Relaxed structures from a DFT study of Bi on Ta's site in Ta2O5 (C2/c)

They can include metastable forms and reference structures, such as a clean host or a free molecule. Learned potentials proposed many of the starting structures, and made any amorphous part.

A periodic cell (BiO50Ta19, charge +1, net moment 1 μB), relaxed in HSE06:
70
Lattice="6.4114 -7.3006 0.0282 -7.7548 -2.4335 5.341 -5.068 -7.3006 -5.3974" pbc="T T T"
Ta -0.901 -13.374 -4.153
O -5.738 -7.109 -4.176
Bi -3.835 -6.37 -4.051
Ta -3.611 -10.923 -3.958
O -1.746 -10.068 -3.382
O -1.867 -14.929 -3.334
O 2.901 -11.74 -2.854
O -4.255 -9.426 -2.853
O -0.872 -7.433 -2.687
O -0.713 -12.461 -2.567
O -7.193 -9.961 -2.581
O -3.2 -11.822 -2.031
O 3.14 -9.331 -1.951
O -3.313 -6.982 -1.876
Ta -1.431 -10.928 -1.53
O 0.447 -10.367 -1.471
Ta -7.858 -8.464 -1.473
O -6.106 -12.638 -1.386
O 0.275 -5.398 -1.363
O -6.073 -7.823 -1.347
Ta -1.498 -6.117 -1.347
Ta 2.058 -6.059 -1.278
Ta -4.356 -13.382 -1.217
Ta -4.319 -8.561 -1.221
Ta 2.215 -10.859 -1.056
O -8.844 -11.858 -0.748
O -2.409 -9.41 -0.696
O 3.883 -6.952 -0.705
O -2.456 -14.254 -0.613
O -2.429 -4.55 -0.561
O -5.027 -14.866 -0.327
O -4.918 -5.182 -0.213
O 1.461 -2.748 -0.163
O -4.944 -10.039 -0.131
O 1.428 -7.573 -0.137
O -7.845 -14.36 0.112
O -1.373 -11.805 0.137
O -7.835 -9.475 0.066
O -1.472 -2.221 0.125
O -1.419 -7.068 0.181
O -10.294 -10.233 0.509
O -3.93 -12.463 0.626
O -3.965 -2.771 0.645
O -3.947 -7.685 0.684
O 2.405 -5.206 0.661
Ta -8.484 -10.945 1.161
Ta -8.47 -5.894 1.155
O -6.727 -11.686 1.331
Ta -2.119 -8.592 1.273
O -6.776 -6.774 1.305
Ta -2.057 -3.702 1.317
O -0.34 -9.253 1.367
Ta -4.97 -6.131 1.377
O -0.301 -4.359 1.411
Ta -4.978 -10.962 1.472
Ta 1.38 -8.428 1.489
O -3.141 -10.074 2.026
O -3.129 -5.224 1.999
O -9.882 -7.308 2.232
O -5.62 -4.625 2.449
O -5.689 -9.453 2.497
O 0.749 -6.96 2.523
O -2.124 -7.592 2.812
O -8.518 -5.033 2.767
O -4.649 -6.974 3.327
O -4.635 -2.102 3.325
Ta -2.779 -6.109 3.924
Ta -2.771 -10.902 4.006
Ta -5.613 -3.683 4.02
O -0.965 -10.254 4.07

A periodic cell (BiO50Ta19, charge +2), relaxed in DD-RSH-CAM:
70
Lattice="6.4114 -7.3006 0.0282 -7.7548 -2.4335 5.341 -5.068 -7.3006 -5.3974" pbc="T T T"
Ta -0.88 -13.375 -4.15
O -5.599 -6.933 -4.051
Ta -3.615 -10.936 -3.955
Bi -3.729 -6.335 -4.007
O -1.764 -10.054 -3.366
O -1.838 -14.927 -3.335
O 2.881 -11.795 -2.885
O -4.269 -9.47 -2.831
O -0.887 -7.41 -2.709
O -0.779 -12.435 -2.585
O -7.211 -9.972 -2.594
O -3.362 -6.966 -2.053
O -3.235 -11.844 -2.007
O 3.138 -9.371 -1.977
Ta -1.436 -10.908 -1.54
O 0.434 -10.386 -1.464
Ta -7.872 -8.489 -1.484
O -6.093 -12.708 -1.359
Ta -1.45 -6.091 -1.375
O -6.092 -7.868 -1.345
Ta 2.097 -6.073 -1.258
O 0.304 -5.421 -1.347
Ta -4.328 -13.375 -1.196
Ta -4.343 -8.589 -1.226
Ta 2.204 -10.856 -1.037
O -8.861 -11.85 -0.72
O -2.435 -9.404 -0.71
O 3.917 -6.974 -0.674
O -2.46 -14.263 -0.6
O -2.431 -4.547 -0.586
O -5.01 -14.885 -0.211
O -4.906 -5.174 -0.206
O -4.952 -10.035 -0.126
O 1.45 -7.55 -0.099
O 1.477 -2.74 -0.135
O -7.879 -14.365 0.082
O -1.382 -11.783 0.129
O -7.875 -9.491 0.054
O -1.466 -7.079 0.114
O -1.485 -2.208 0.124
O -10.34 -10.196 0.543
O -3.927 -12.459 0.631
O -3.95 -7.663 0.627
O -3.978 -2.764 0.634
O 2.436 -5.203 0.676
Ta -8.446 -5.875 1.12
Ta -8.475 -10.953 1.158
O -6.732 -11.647 1.348
Ta -2.132 -8.578 1.253
O -6.759 -6.74 1.289
Ta -2.053 -3.695 1.303
O -0.348 -9.201 1.35
Ta -4.958 -6.124 1.377
O -0.307 -4.351 1.397
Ta -4.966 -10.956 1.474
Ta 1.381 -8.43 1.503
O -3.143 -10.067 2.016
O -3.136 -5.205 2.002
O -9.896 -7.342 2.205
O -5.655 -9.471 2.533
O -5.623 -4.632 2.469
O 0.768 -6.999 2.587
O -2.147 -7.567 2.773
O -8.536 -5.064 2.753
O -4.642 -6.983 3.316
O -4.641 -2.12 3.318
Ta -2.788 -6.111 3.915
Ta -2.771 -10.934 3.978
Ta -5.622 -3.695 4.024
O -7.392 -2.997 4.041

A periodic cell (BiO50Ta19, charge +1, net moment 1 μB), relaxed in DD-RSH-CAM:
70
Lattice="6.4114 -7.3006 0.0282 -7.7548 -2.4335 5.341 -5.068 -7.3006 -5.3974" pbc="T T T"
Ta -0.904 -13.373 -4.16
O -5.729 -7.077 -4.177
Bi -3.829 -6.369 -4.048
Ta -3.608 -10.921 -3.949
O -1.746 -10.057 -3.374
O -1.867 -14.923 -3.328
O 2.914 -11.751 -2.841
O -4.242 -9.436 -2.835
O -0.891 -7.422 -2.707
O -0.734 -12.45 -2.587
O -7.209 -9.953 -2.601
O -3.197 -11.824 -2.035
O 3.141 -9.339 -1.959
O -3.316 -6.989 -1.882
Ta -1.43 -10.929 -1.535
O 0.451 -10.398 -1.468
Ta -7.86 -8.47 -1.48
O -6.105 -12.671 -1.384
Ta -1.503 -6.122 -1.355
O 0.275 -5.434 -1.361
O -6.076 -7.856 -1.347
Ta 2.061 -6.066 -1.271
Ta -4.354 -13.387 -1.209
Ta -4.318 -8.565 -1.216
Ta 2.22 -10.866 -1.057
O -8.844 -11.866 -0.741
O -2.412 -9.418 -0.69
O 3.882 -6.962 -0.698
O -2.454 -14.26 -0.607
O -2.429 -4.557 -0.556
O -5.012 -14.863 -0.303
O -4.902 -5.172 -0.193
O -4.93 -10.028 -0.113
O 1.442 -7.563 -0.115
O 1.476 -2.74 -0.142
O -7.852 -9.484 0.047
O -7.864 -14.369 0.092
O -1.388 -11.811 0.121
O -1.484 -2.223 0.108
O -1.435 -7.077 0.161
O -10.295 -10.225 0.5
O -3.932 -12.461 0.623
O -3.964 -2.765 0.63
O -3.947 -7.676 0.676
O 2.408 -5.199 0.656
Ta -8.471 -5.889 1.147
Ta -8.489 -10.941 1.154
O -6.728 -11.648 1.332
Ta -2.125 -8.585 1.266
O -6.77 -6.738 1.301
Ta -2.058 -3.695 1.308
O -0.344 -9.219 1.37
Ta -4.963 -6.124 1.385
O -0.302 -4.328 1.413
Ta -4.975 -10.957 1.477
Ta 1.382 -8.428 1.497
O -3.142 -10.064 2.031
O -3.126 -5.214 2.006
O -9.881 -7.305 2.243
O -5.674 -9.462 2.515
O 0.764 -6.971 2.544
O -5.605 -4.634 2.468
O -8.531 -5.024 2.748
O -2.139 -7.582 2.794
O -4.65 -6.983 3.321
O -4.636 -2.11 3.318
Ta -2.783 -6.113 3.918
Ta -2.774 -10.907 3.996
Ta -5.611 -3.689 4.028
O -7.378 -2.985 4.043

A periodic cell (BiO50Ta19), relaxed in DD-RSH-CAM:
70
Lattice="6.4114 -7.3006 0.0282 -7.7548 -2.4335 5.341 -5.068 -7.3006 -5.3974" pbc="T T T"
Ta -0.772 -13.397 -4.127
O -5.468 -6.832 -4.051
Ta -3.622 -10.97 -3.953
Bi -3.596 -6.087 -3.903
O -1.789 -14.932 -3.362
O -1.785 -10.063 -3.369
O 2.075 -11.825 -2.794
O -4.267 -9.478 -2.813
O -0.791 -12.413 -2.583
O -7.207 -9.983 -2.617
O -0.823 -7.531 -2.6
O -3.28 -11.835 -2.027
O 3.136 -9.393 -1.993
O -3.303 -6.951 -2.001
Ta -1.456 -10.944 -1.466
Ta -7.863 -8.511 -1.472
O -6.084 -12.694 -1.387
O -6.079 -7.87 -1.35
Ta -1.408 -6.055 -1.416
Ta -4.316 -13.399 -1.258
O 0.324 -10.274 -1.32
Ta -4.308 -8.544 -1.252
O 0.357 -5.411 -1.328
Ta 2.105 -10.917 -1.211
Ta 2.144 -6.079 -1.242
O -2.451 -14.273 -0.674
O -8.859 -11.842 -0.714
O -2.458 -9.398 -0.686
O 3.957 -6.967 -0.663
O -2.453 -4.534 -0.687
O -4.998 -14.882 -0.269
O -4.937 -10.009 -0.121
O 1.48 -7.563 -0.112
O -4.934 -5.121 -0.13
O 1.478 -2.706 -0.105
O -7.871 -14.349 0.075
O -1.475 -11.895 0.102
O -7.882 -9.486 0.071
O -1.468 -7.05 0.099
O -1.471 -2.184 0.097
O -10.35 -10.127 0.598
O -3.965 -12.52 0.659
O -3.952 -7.638 0.652
O 2.456 -5.201 0.681
O -3.952 -2.759 0.655
Ta -8.523 -10.961 1.213
Ta -2.118 -8.541 1.242
Ta -8.503 -6.064 1.192
Ta -2.12 -3.661 1.246
O -6.742 -11.617 1.325
O -0.335 -9.174 1.35
O -6.737 -6.744 1.307
O -0.339 -4.31 1.337
Ta -4.963 -10.977 1.433
Ta -4.953 -6.096 1.411
Ta 1.443 -8.502 1.452
O -3.128 -10.066 1.999
O -9.505 -7.606 1.998
O -3.127 -5.198 1.996
O -5.613 -9.485 2.555
O 0.811 -7.016 2.551
O -5.609 -4.629 2.551
O -8.546 -5.107 2.746
O -2.142 -7.549 2.773
O -4.618 -6.976 3.335
O -4.625 -2.109 3.333
Ta -2.78 -10.945 3.931
Ta -2.78 -6.076 3.928
O -0.999 -10.295 4.026
Ta -5.636 -3.651 4.09

A periodic cell (BiO50Ta19, charge -1, net moment 1 μB), relaxed in DD-RSH-CAM:
70
Lattice="6.4114 -7.3006 0.0282 -7.7548 -2.4335 5.341 -5.068 -7.3006 -5.3974" pbc="T T T"
Ta -0.811 -13.395 -4.13
O -5.587 -6.921 -4.071
Ta -3.621 -10.955 -3.955
Bi -3.66 -6.097 -3.962
O -1.77 -10.072 -3.379
O -1.815 -14.93 -3.344
O 2.036 -11.756 -2.796
O -4.25 -9.451 -2.822
O -0.782 -12.415 -2.571
O -7.2 -9.973 -2.614
O -0.831 -7.542 -2.608
O -3.27 -11.81 -2.042
O 3.146 -9.379 -1.983
O -3.286 -6.974 -1.877
Ta -1.449 -10.951 -1.459
Ta -7.861 -8.505 -1.468
O -6.088 -12.656 -1.41
Ta -1.447 -6.066 -1.421
Ta -4.328 -13.396 -1.272
O 0.317 -10.252 -1.293
O -6.074 -7.867 -1.338
O 0.343 -5.432 -1.317
Ta 2.104 -10.91 -1.212
Ta -4.293 -8.533 -1.243
Ta 2.125 -6.08 -1.249
O -2.451 -14.273 -0.664
O -8.831 -11.87 -0.747
O -2.449 -9.404 -0.673
O 3.94 -6.962 -0.674
O -2.456 -4.53 -0.674
O -5.038 -14.87 -0.387
O -4.923 -10.014 -0.111
O 1.481 -7.582 -0.125
O -4.928 -5.123 -0.129
O 1.473 -2.728 -0.128
O -7.862 -14.355 0.083
O -1.467 -11.895 0.104
O -7.859 -9.483 0.069
O -1.443 -7.048 0.125
O -1.47 -2.188 0.092
O -10.28 -10.212 0.539
O -3.965 -12.529 0.657
O -3.952 -7.652 0.682
O 2.423 -5.198 0.668
O -3.947 -2.747 0.683
Ta -8.529 -10.966 1.202
Ta -2.111 -8.537 1.238
Ta -8.512 -6.072 1.216
Ta -2.128 -3.655 1.249
O -6.73 -11.625 1.306
O -6.732 -6.741 1.309
O -0.339 -4.294 1.345
Ta -4.958 -10.982 1.439
O -0.332 -9.184 1.372
Ta -4.947 -6.1 1.414
Ta 1.442 -8.49 1.459
O -3.124 -10.062 2.008
O -3.111 -5.205 1.991
O -9.446 -7.566 2.051
O -5.628 -9.486 2.545
O 0.815 -6.974 2.508
O -5.589 -4.636 2.542
O -8.53 -5.07 2.744
O -2.133 -7.561 2.781
O -4.62 -6.985 3.336
O -4.625 -2.103 3.337
Ta -2.777 -10.93 3.94
Ta -2.767 -6.089 3.926
O -0.984 -10.292 4.041
Ta -5.618 -3.658 4.096

A periodic cell (BiO50Ta19, charge -2), relaxed in DD-RSH-CAM:
70
Lattice="6.4114 -7.3006 0.0282 -7.7548 -2.4335 5.341 -5.068 -7.3006 -5.3974" pbc="T T T"
Ta -0.858 -13.384 -4.13
O -5.722 -6.992 -4.123
Bi -3.75 -6.122 -3.992
Ta -3.632 -10.936 -3.94
O -1.757 -10.071 -3.387
O -1.852 -14.922 -3.322
O 2.017 -11.69 -2.784
O -4.235 -9.414 -2.822
O -0.771 -12.414 -2.557
O -7.198 -9.954 -2.611
O -0.837 -7.543 -2.605
O -3.258 -11.776 -2.058
O 3.15 -9.355 -1.97
O -3.258 -6.992 -1.748
Ta -1.449 -10.958 -1.452
Ta -7.857 -8.49 -1.455
O -6.094 -12.615 -1.42
Ta -1.484 -6.072 -1.413
Ta -4.347 -13.392 -1.269
O 0.308 -10.226 -1.269
O -6.068 -7.851 -1.333
Ta 2.099 -6.068 -1.258
O 0.327 -5.44 -1.299
Ta 2.093 -10.889 -1.207
Ta -4.287 -8.523 -1.216
O -8.812 -11.886 -0.776
O -2.456 -14.267 -0.654
O -2.443 -9.402 -0.652
O 3.911 -6.949 -0.687
O -2.465 -4.518 -0.658
O -5.067 -14.834 -0.451
O -4.913 -10.015 -0.102
O 1.481 -7.585 -0.125
O -4.929 -5.116 -0.127
O 1.47 -2.729 -0.133
O -7.869 -14.347 0.093
O -1.464 -11.893 0.104
O -7.83 -9.479 0.07
O -1.477 -2.187 0.084
O -1.415 -7.036 0.168
O -10.203 -10.267 0.484
O -3.962 -12.524 0.664
O -3.955 -7.661 0.718
O 2.387 -5.185 0.657
O -3.942 -2.733 0.715
Ta -8.527 -10.967 1.205
Ta -2.098 -8.527 1.237
Ta -8.525 -6.075 1.242
O -6.714 -11.629 1.297
O -6.734 -6.731 1.316
Ta -2.141 -3.645 1.257
O -0.331 -9.194 1.399
Ta -4.954 -6.093 1.417
O -0.344 -4.267 1.358
Ta -4.958 -10.979 1.454
Ta 1.435 -8.475 1.47
O -3.125 -10.049 2.022
O -3.103 -5.207 1.987
O -9.395 -7.53 2.11
O -5.647 -9.479 2.537
O 0.807 -6.941 2.486
O -5.574 -4.632 2.533
O -8.522 -5.029 2.745
O -2.132 -7.567 2.795
O -4.628 -6.98 3.339
O -4.623 -2.091 3.347
Ta -2.751 -6.093 3.929
Ta -2.77 -10.899 3.952
O -0.971 -10.278 4.065
Ta -5.605 -3.66 4.103

A periodic cell (BiO50Ta19, charge +1, net moment 1 μB), relaxed in DD-RSH-CAM:
70
Lattice="6.4114 -7.3006 0.0282 -7.7548 -2.4335 5.341 -5.068 -7.3006 -5.3974" pbc="T T T"
Ta -0.783 -13.386 -4.124
Ta -3.611 -10.918 -3.994
O -5.469 -6.832 -4.048
Bi -3.605 -6.153 -3.796
O -1.787 -14.92 -3.355
O -1.778 -10.047 -3.367
O 2.075 -11.827 -2.812
O -4.257 -9.45 -2.821
O -0.8 -12.395 -2.582
O -7.213 -9.986 -2.601
O -0.829 -7.525 -2.595
O -3.279 -11.78 -2.058
O 3.143 -9.401 -1.992
O -3.297 -6.968 -1.926
Ta -1.404 -10.902 -1.463
Ta -7.86 -8.522 -1.486
Ta -1.377 -6.061 -1.388
Ta -4.228 -13.262 -1.335
O -6.052 -12.761 -1.339
O 0.355 -10.255 -1.302
O -6.086 -7.866 -1.343
O 0.373 -5.396 -1.32
Ta 2.135 -10.93 -1.202
Ta -4.323 -8.579 -1.219
Ta 2.156 -6.078 -1.243
O -2.571 -14.312 -0.669
O -8.862 -11.835 -0.714
O -2.452 -9.401 -0.679
O 3.959 -6.963 -0.658
O -2.443 -4.534 -0.679
O -5.027 -14.977 -0.331
O -4.945 -10.045 -0.125
O 1.481 -7.546 -0.106
O -4.925 -5.131 -0.14
O 1.467 -2.685 -0.145
O -7.843 -14.355 0.076
O -1.506 -11.926 0.062
O -7.884 -9.474 0.072
O -1.455 -7.048 0.124
O -1.465 -2.182 0.102
O -3.992 -12.547 0.645
O -10.363 -10.098 0.594
O -3.957 -7.652 0.666
O 2.467 -5.173 0.682
O -3.947 -2.755 0.654
Ta -8.512 -10.946 1.206
Ta -8.527 -6.07 1.196
Ta -2.112 -3.663 1.247
O -6.748 -11.619 1.338
Ta -2.12 -8.542 1.258
O -6.75 -6.74 1.29
O -0.332 -9.176 1.35
Ta 1.44 -8.502 1.445
Ta -4.958 -6.103 1.407
O -0.325 -4.293 1.356
Ta -4.965 -10.99 1.454
O -3.132 -10.077 1.998
O -9.532 -7.625 2.009
O -3.116 -5.197 1.997
O -5.608 -4.621 2.527
O -5.613 -9.485 2.554
O 0.819 -7 2.559
O -8.553 -5.114 2.74
O -2.143 -7.555 2.787
O -4.611 -6.965 3.34
O -4.634 -2.097 3.324
Ta -2.78 -10.941 3.937
Ta -2.787 -6.081 3.93
O -1.001 -10.291 4.008
Ta -5.634 -3.636 4.058
